Relaxed structures from a DFT study of Cu substituting for Mo at the (112)[1-10] symmetric tilt grain boundary in C11b MoSi2

They can include metastable forms and reference structures, such as a clean host or a free molecule. Learned potentials proposed many of the starting structures, and made any amorphous part.

A periodic cell (CuMo26Si54), relaxed in r2SCAN:
81
Lattice="9.6053 0 0 0 9.6053 0 4.8027 4.8027 11.7272" pbc="T T T"
Mo 0.001 3.221 0.002
Mo 3.206 3.203 0.002
Mo 6.403 3.203 0.002
Mo 0.001 6.381 0.003
Mo 3.206 6.399 0.002
Mo 6.403 6.399 0.002
Mo 3.225 9.603 0.003
Mo 6.384 9.603 0.002
Cu 9.602 9.598 0.004
Si 1.617 1.613 1.279
Si 4.804 1.611 1.3
Si 7.992 1.613 1.28
Si 1.614 4.801 1.299
Si 4.804 4.801 1.285
Si 7.994 4.801 1.3
Si 1.616 7.989 1.28
Si 4.804 7.99 1.3
Si 7.991 7.987 1.281
Si 3.204 3.2 2.626
Si 6.404 3.199 2.627
Si 9.606 3.203 2.615
Si 3.203 6.4 2.626
Si 6.404 6.4 2.627
Si 9.606 6.395 2.616
Si 3.207 9.602 2.615
Si 6.399 9.602 2.615
Si 9.605 9.602 2.655
Mo 4.803 4.799 3.914
Mo 8.003 4.799 3.917
Mo 11.208 4.799 3.916
Mo 1.598 8.004 3.898
Mo 4.803 7.999 3.916
Mo 8.008 8.004 3.898
Mo 1.597 11.199 3.897
Mo 4.803 11.204 3.916
Mo 8.008 11.199 3.898
Si 3.199 3.196 5.2
Si 6.406 3.195 5.201
Si 9.605 3.2 5.198
Si 3.199 6.403 5.2
Si 6.406 6.403 5.201
Si 9.605 6.398 5.199
Si 3.204 9.602 5.198
Si 6.402 9.602 5.199
Si 9.606 9.602 5.203
Si 4.803 4.8 6.529
Si 8.006 4.799 6.534
Si 11.204 4.799 6.533
Si 4.803 8.003 6.534
Si 8.002 7.998 6.532
Si 11.209 7.998 6.531
Si 4.803 11.201 6.533
Si 8.002 11.205 6.531
Si 11.209 11.205 6.531
Mo 6.4 6.397 7.835
Mo 9.606 6.402 7.816
Mo 12.81 6.397 7.834
Mo 3.2 9.602 7.815
Mo 6.405 9.602 7.815
Mo 9.605 9.602 7.818
Mo 6.4 12.807 7.834
Mo 9.605 12.802 7.815
Mo 12.81 12.807 7.833
Si 4.803 4.799 9.077
Si 8.009 4.8 9.117
Si 11.201 4.801 9.116
Si 4.803 8.006 9.116
Si 8.006 8.003 9.105
Si 11.206 8.003 9.105
Si 4.803 11.199 9.116
Si 8.005 11.203 9.105
Si 11.206 11.203 9.105
Si 9.607 6.413 10.432
Si 6.417 9.604 10.432
Si 9.607 9.604 10.447
Si 12.796 9.604 10.432
Si 9.607 12.793 10.432
Si 6.419 6.416 10.453
Si 12.795 6.415 10.452
Si 6.419 12.792 10.451
Si 12.794 12.791 10.451

A periodic cell (CuMo55Si112), relaxed in r2SCAN with the first 20 atoms held:
168
Lattice="9.056 0 0 4.528 9.0347 0 0 0 28.2001" pbc="T T T"
Mo 1.132 0.516 0
Mo 5.66 0.516 0
Mo 5.66 5.033 0
Mo 10.188 5.033 0
Si 3.396 4.014 1.13
Si 7.924 4.014 1.13
Si 7.924 8.532 1.13
Si 12.452 8.532 1.13
Si 5.66 2.734 1.343
Si 10.188 2.734 1.343
Si 5.66 7.251 1.343
Si 10.188 7.251 1.343
Si 5.66 2.734 26.857
Si 10.188 2.734 26.857
Si 5.66 7.251 26.857
Si 10.188 7.251 26.857
Si 3.396 4.014 27.07
Si 7.924 4.014 27.07
Si 7.924 8.532 27.07
Si 12.452 8.532 27.07
Mo 3.396 1.691 2.208
Mo 7.924 1.691 2.208
Mo 3.396 6.207 2.207
Mo 7.923 6.207 2.207
Si 1.132 0.556 2.741
Si 5.66 0.556 2.744
Si 5.66 5.074 2.742
Si 10.188 5.075 2.743
Si 3.396 3.954 3.557
Si 7.923 3.954 3.557
Si 7.923 8.469 3.557
Si 12.451 8.469 3.557
Mo 5.659 2.818 4.101
Mo 10.187 2.818 4.098
Mo 5.659 7.336 4.097
Mo 10.187 7.337 4.099
Si 3.396 1.698 4.742
Si 7.922 1.698 4.742
Si 3.394 6.216 4.744
Si 7.925 6.216 4.744
Si 1.131 0.541 5.405
Si 5.659 0.548 5.414
Si 5.659 5.064 5.41
Si 10.187 5.066 5.412
Mo 3.394 3.953 6.096
Mo 7.924 3.953 6.096
Mo 7.928 8.468 6.099
Mo 12.446 8.468 6.099
Si 5.659 2.834 6.705
Si 10.187 2.829 6.685
Si 5.659 7.343 6.696
Si 10.187 7.349 6.706
Si 3.396 1.681 7.391
Si 7.921 1.681 7.391
Si 3.397 6.197 7.398
Si 7.92 6.197 7.398
Mo 1.13 0.556 8.011
Mo 5.658 0.57 8.039
Mo 5.659 5.083 8.02
Mo 10.186 5.068 8.045
Si 3.399 3.961 8.696
Si 7.918 3.961 8.695
Si 7.922 8.478 8.691
Si 12.451 8.478 8.691
Si 10.186 2.775 9.269
Si 5.658 2.823 9.363
Si 5.658 7.32 9.355
Si 10.186 7.352 9.371
Mo 3.377 1.707 10.018
Mo 7.94 1.708 10.018
Mo 3.385 6.199 10.025
Mo 7.932 6.199 10.025
Si 1.13 0.525 10.518
Si 10.186 5.143 10.537
Si 5.658 0.567 10.566
Si 5.658 5.082 10.555
Si 3.413 3.953 11.394
Si 7.902 3.953 11.393
Si 7.923 8.483 11.37
Si 12.449 8.484 11.371
Cu 10.184 2.657 11.724
Mo 5.658 2.829 11.896
Mo 10.186 7.331 11.91
Mo 5.658 7.364 11.899
Si 3.433 1.798 12.775
Si 7.882 1.798 12.775
Si 3.387 6.302 12.789
Si 7.929 6.302 12.789
Si 10.186 4.844 12.893
Si 1.131 0.51 12.976
Si 5.658 0.493 12.984
Si 5.658 5.04 12.973
Mo 3.483 4.036 14.106
Mo 7.834 4.036 14.107
Mo 7.911 8.546 14.087
Mo 12.461 8.546 14.086
Si 1.131 0.527 15.239
Si 5.659 0.522 15.245
Si 5.658 5.021 15.244
Si 10.187 5.018 15.178
Si 3.394 6.314 15.441
Si 7.924 6.314 15.441
Si 3.399 1.806 15.452
Si 7.918 1.806 15.453
Mo 5.659 2.824 16.317
Mo 10.186 2.835 16.297
Mo 10.187 7.348 16.281
Mo 5.659 7.358 16.299
Si 7.921 8.484 16.846
Si 12.453 8.484 16.846
Si 3.398 3.969 16.851
Si 7.919 3.969 16.851
Si 10.187 5.085 17.64
Si 1.131 0.568 17.66
Si 5.659 0.568 17.66
Si 5.659 5.09 17.66
Mo 3.394 1.704 18.19
Mo 7.924 1.704 18.19
Mo 3.393 6.223 18.185
Mo 7.925 6.223 18.185
Si 10.187 2.824 18.841
Si 5.659 7.341 18.843
Si 10.187 7.338 18.834
Si 5.659 2.823 18.853
Si 3.394 3.973 19.512
Si 7.924 3.973 19.512
Si 7.923 8.49 19.512
Si 12.451 8.49 19.512
Mo 1.131 0.569 20.188
Mo 5.659 0.569 20.186
Mo 5.659 5.088 20.188
Mo 10.187 5.086 20.182
Si 3.394 1.689 20.804
Si 7.924 1.689 20.804
Si 3.394 6.207 20.802
Si 7.924 6.207 20.802
Si 5.659 2.837 21.499
Si 10.187 2.838 21.496
Si 5.659 7.355 21.497
Si 10.187 7.354 21.495
Mo 3.395 3.958 22.111
Mo 7.923 3.958 22.111
Mo 7.924 8.475 22.111
Mo 12.451 8.475 22.111
Si 1.131 0.554 22.788
Si 5.659 0.553 22.788
Si 5.659 5.072 22.789
Si 10.187 5.071 22.786
Si 3.396 1.704 23.457
Si 7.923 1.704 23.457
Si 3.395 6.221 23.456
Si 7.924 6.221 23.456
Mo 5.66 2.823 24.109
Mo 10.188 2.823 24.108
Mo 5.66 7.34 24.109
Mo 10.188 7.34 24.108
Si 3.396 3.958 24.643
Si 7.924 3.958 24.643
Si 7.924 8.475 24.643
Si 12.451 8.475 24.643
Si 1.132 0.56 25.452
Si 5.66 0.56 25.452
Si 5.66 5.077 25.453
Si 10.188 5.078 25.452
Mo 3.396 1.693 25.999
Mo 7.924 1.693 25.999
Mo 3.396 6.21 25.999
Mo 7.924 6.21 25.999

A periodic cell (CuMo55Si112), relaxed in r2SCAN with the first 20 atoms held:
168
Lattice="9.056 0 0 4.528 9.0347 0 0 0 28.2001" pbc="T T T"
Mo 1.132 0.516 0
Mo 5.66 0.516 0
Mo 5.66 5.033 0
Mo 10.188 5.033 0
Si 3.396 4.014 1.13
Si 7.924 4.014 1.13
Si 7.924 8.532 1.13
Si 12.452 8.532 1.13
Si 5.66 2.734 1.343
Si 10.188 2.734 1.343
Si 5.66 7.251 1.343
Si 10.188 7.251 1.343
Si 5.66 2.734 26.857
Si 10.188 2.734 26.857
Si 5.66 7.251 26.857
Si 10.188 7.251 26.857
Si 3.396 4.014 27.07
Si 7.924 4.014 27.07
Si 7.924 8.532 27.07
Si 12.452 8.532 27.07
Mo 3.396 1.692 2.198
Mo 7.924 1.692 2.198
Mo 3.396 6.21 2.198
Mo 7.924 6.21 2.198
Si 1.132 0.558 2.743
Si 5.66 0.557 2.743
Si 5.66 5.075 2.743
Si 10.188 5.075 2.743
Si 3.396 3.955 3.553
Si 7.924 3.955 3.553
Si 7.924 8.473 3.553
Si 12.452 8.473 3.553
Mo 5.66 2.82 4.085
Mo 10.188 2.819 4.085
Mo 5.66 7.337 4.085
Mo 10.188 7.337 4.086
Si 3.396 1.699 4.738
Si 7.924 1.7 4.739
Si 3.396 6.217 4.739
Si 7.924 6.217 4.738
Si 1.132 0.55 5.406
Si 5.659 0.55 5.406
Si 5.66 5.068 5.405
Si 10.188 5.067 5.406
Mo 3.395 3.952 6.082
Mo 7.923 3.952 6.081
Mo 7.924 8.47 6.08
Mo 12.451 8.47 6.083
Si 5.659 2.829 6.694
Si 10.187 2.83 6.697
Si 5.659 7.349 6.697
Si 10.187 7.348 6.697
Si 3.395 1.681 7.388
Si 7.924 1.684 7.391
Si 3.395 6.199 7.388
Si 7.924 6.202 7.388
Mo 1.13 0.56 8.003
Mo 5.661 0.56 8.003
Mo 5.658 5.082 7.998
Mo 10.189 5.08 8.002
Si 3.397 3.964 8.688
Si 7.924 3.968 8.681
Si 7.923 8.484 8.685
Si 12.451 8.48 8.686
Si 5.659 2.812 9.332
Si 10.189 2.813 9.344
Si 5.66 7.331 9.346
Si 10.185 7.331 9.349
Mo 3.393 1.691 9.995
Mo 7.925 1.689 9.995
Mo 3.395 6.203 10.01
Mo 7.925 6.22 9.992
Si 1.128 0.555 10.543
Si 5.658 0.553 10.543
Si 5.675 5.071 10.541
Si 10.183 5.069 10.541
Si 7.919 3.965 11.342
Si 3.409 3.947 11.355
Si 7.917 8.475 11.355
Si 12.445 8.47 11.362
Mo 5.688 2.803 11.838
Mo 10.169 2.816 11.87
Mo 5.658 7.333 11.886
Mo 10.176 7.33 11.892
Si 3.404 1.805 12.735
Si 3.382 6.294 12.718
Si 7.883 6.29 12.747
Si 7.917 1.762 12.752
Si 1.142 0.506 12.97
Si 5.636 0.515 12.969
Si 5.647 5.003 12.984
Si 10.076 5.026 12.969
Cu 2.93 3.85 14.1
Mo 7.898 3.963 14.1
Mo 7.907 8.515 14.1
Mo 12.435 8.49 14.1
Si 1.143 0.506 15.23
Si 5.636 0.515 15.232
Si 5.648 5.003 15.216
Si 10.077 5.027 15.231
Si 7.918 1.762 15.448
Si 3.404 1.805 15.465
Si 3.382 6.294 15.482
Si 7.884 6.29 15.453
Mo 10.17 2.816 16.329
Mo 5.658 7.333 16.314
Mo 10.177 7.33 16.308
Mo 5.689 2.803 16.362
Si 3.409 3.948 16.845
Si 7.917 8.476 16.845
Si 12.446 8.47 16.838
Si 7.92 3.965 16.858
Si 1.129 0.556 17.657
Si 5.659 0.553 17.657
Si 5.676 5.072 17.659
Si 10.184 5.07 17.658
Mo 3.394 1.691 18.205
Mo 7.926 1.689 18.205
Mo 3.396 6.203 18.19
Mo 7.926 6.22 18.208
Si 5.66 2.813 18.868
Si 10.19 2.813 18.856
Si 5.661 7.331 18.854
Si 10.186 7.331 18.851
Si 3.397 3.964 19.512
Si 7.925 3.968 19.519
Si 7.924 8.484 19.515
Si 12.452 8.48 19.514
Mo 1.131 0.56 20.197
Mo 5.662 0.56 20.197
Mo 5.659 5.082 20.202
Mo 10.19 5.081 20.198
Si 3.396 1.682 20.812
Si 7.924 1.684 20.81
Si 3.396 6.2 20.812
Si 7.925 6.202 20.812
Si 5.66 2.83 21.506
Si 10.188 2.83 21.503
Si 5.66 7.349 21.503
Si 10.188 7.348 21.503
Mo 3.396 3.952 22.118
Mo 7.924 3.952 22.119
Mo 7.924 8.47 22.119
Mo 12.452 8.47 22.117
Si 1.132 0.55 22.794
Si 5.66 0.55 22.794
Si 5.66 5.068 22.795
Si 10.188 5.068 22.794
Si 3.396 1.7 23.462
Si 7.924 1.7 23.461
Si 3.396 6.217 23.461
Si 7.924 6.217 23.462
Mo 5.66 2.82 24.115
Mo 10.188 2.82 24.115
Mo 5.66 7.337 24.115
Mo 10.188 7.337 24.114
Si 3.396 3.956 24.647
Si 7.924 3.955 24.647
Si 7.924 8.473 24.648
Si 12.452 8.473 24.647
Si 1.132 0.558 25.457
Si 5.66 0.558 25.457
Si 5.66 5.075 25.457
Si 10.188 5.075 25.457
Mo 3.396 1.693 26.002
Mo 7.924 1.692 26.002
Mo 3.396 6.21 26.002
Mo 7.924 6.21 26.002

A slab (CuMo55Si112), relaxed in r2SCAN with the first 20 atoms held:
168
Lattice="9.056 0 0 4.528 9.0347 0 0 0 40.27" pbc="T T F"
Si 5.659 2.78 17.809
Si 10.187 2.78 17.809
Si 5.659 7.297 17.809
Si 10.187 7.297 17.809
Si 3.395 4.061 18.023
Si 7.923 4.061 18.023
Si 7.923 8.578 18.023
Si 12.451 8.578 18.023
Mo 1.131 0.563 19.155
Mo 5.659 0.563 19.155
Mo 5.659 5.081 19.155
Mo 10.187 5.081 19.155
Si 3.395 4.065 20.284
Si 7.923 4.065 20.284
Si 7.923 8.582 20.284
Si 12.451 8.582 20.284
Si 5.659 2.782 20.499
Si 10.187 2.782 20.499
Si 5.659 7.3 20.499
Si 10.187 7.3 20.499
Si 3.305 2.053 6.529
Si 8.008 2.052 6.53
Si 3.388 6.625 6.507
Si 7.926 6.625 6.507
Mo 5.657 2.841 7.283
Mo 5.657 7.327 7.293
Mo 10.185 7.38 7.285
Cu 10.185 2.813 7.542
Si 7.908 8.564 7.843
Si 12.462 8.565 7.842
Si 3.429 3.993 7.899
Si 7.886 3.993 7.899
Si 5.657 0.627 8.419
Si 5.657 5.131 8.429
Si 10.185 5.157 8.412
Si 1.129 0.53 8.562
Mo 3.336 1.74 9.185
Mo 7.979 1.74 9.184
Mo 3.381 6.244 9.179
Mo 7.934 6.244 9.179
Si 5.657 2.847 9.787
Si 5.657 7.343 9.81
Si 10.185 7.383 9.789
Si 10.185 2.843 9.927
Si 7.923 8.514 10.45
Si 12.447 8.514 10.45
Si 3.394 4.004 10.457
Si 7.92 4.004 10.457
Mo 5.657 0.613 11.106
Mo 5.657 5.115 11.128
Mo 10.185 5.124 11.121
Mo 1.129 0.589 11.156
Si 3.391 1.723 11.765
Si 7.924 1.723 11.765
Si 3.394 6.246 11.759
Si 7.92 6.246 11.759
Si 5.657 2.869 12.446
Si 10.185 7.395 12.442
Si 10.185 2.87 12.477
Si 5.657 7.384 12.453
Mo 3.394 3.998 13.072
Mo 7.921 3.998 13.072
Mo 7.928 8.511 13.072
Mo 12.443 8.512 13.072
Si 1.129 0.589 13.74
Si 5.658 0.597 13.724
Si 5.658 5.114 13.732
Si 10.185 5.12 13.729
Si 3.395 1.742 14.413
Si 7.92 1.742 14.413
Si 3.392 6.263 14.41
Si 7.923 6.263 14.41
Mo 5.658 2.865 15.06
Mo 10.186 2.866 15.067
Mo 5.658 7.382 15.066
Mo 10.186 7.383 15.066
Si 3.395 4.002 15.598
Si 7.921 4.002 15.598
Si 7.923 8.517 15.597
Si 12.449 8.517 15.597
Si 1.13 0.603 16.407
Si 5.658 0.604 16.402
Si 5.658 5.121 16.403
Si 10.186 5.124 16.403
Mo 3.395 1.738 16.955
Mo 7.922 1.738 16.955
Mo 3.395 6.255 16.954
Mo 7.921 6.255 16.954
Mo 3.395 1.741 21.355
Mo 7.923 1.741 21.355
Mo 3.395 6.259 21.355
Mo 7.923 6.259 21.355
Si 1.131 0.607 21.903
Si 5.659 0.607 21.903
Si 5.659 5.125 21.903
Si 10.187 5.125 21.903
Si 3.395 4.004 22.709
Si 7.923 4.004 22.709
Si 7.923 8.522 22.71
Si 12.451 8.522 22.71
Mo 5.659 2.869 23.245
Mo 10.186 2.869 23.245
Mo 5.659 7.387 23.245
Mo 10.187 7.387 23.245
Si 3.395 1.749 23.897
Si 7.923 1.749 23.897
Si 3.395 6.266 23.896
Si 7.923 6.266 23.896
Si 1.13 0.601 24.573
Si 5.658 0.601 24.573
Si 5.658 5.119 24.573
Si 10.186 5.119 24.573
Mo 3.394 4.003 25.239
Mo 7.922 4.003 25.239
Mo 7.922 8.52 25.239
Mo 12.45 8.52 25.239
Si 5.658 2.88 25.86
Si 10.186 2.88 25.86
Si 5.658 7.397 25.86
Si 10.186 7.397 25.86
Si 3.394 1.732 26.545
Si 7.922 1.732 26.545
Si 3.394 6.25 26.545
Si 7.922 6.25 26.545
Mo 1.13 0.613 27.175
Mo 5.658 0.613 27.175
Mo 5.658 5.13 27.175
Mo 10.186 5.13 27.175
Si 3.394 4.005 27.838
Si 7.922 4.005 27.838
Si 7.922 8.523 27.838
Si 12.45 8.523 27.838
Si 5.658 2.858 28.501
Si 10.186 2.858 28.501
Si 5.658 7.375 28.502
Si 10.186 7.375 28.502
Mo 3.394 1.736 29.139
Mo 7.922 1.736 29.139
Mo 3.394 6.254 29.139
Mo 7.922 6.254 29.139
Si 1.13 0.611 29.79
Si 5.658 0.611 29.79
Si 5.658 5.128 29.79
Si 10.186 5.128 29.79
Si 3.394 3.982 30.467
Si 7.922 3.982 30.467
Si 7.922 8.5 30.467
Si 12.45 8.5 30.467
Mo 5.658 2.868 31.074
Mo 10.186 2.868 31.074
Mo 5.658 7.385 31.074
Mo 10.186 7.385 31.074
Si 3.394 1.735 31.845
Si 7.922 1.735 31.845
Si 3.394 6.252 31.845
Si 7.922 6.252 31.845
Si 1.13 0.611 32.333
Si 5.658 0.611 32.333
Si 5.658 5.129 32.333
Si 10.186 5.129 32.333
Mo 3.394 3.946 32.977
Mo 7.922 3.946 32.977
Mo 7.922 8.464 32.977
Mo 12.45 8.464 32.977
Si 5.658 3.278 33.77
Si 10.186 3.278 33.77
Si 5.658 7.795 33.77
Si 10.186 7.795 33.77
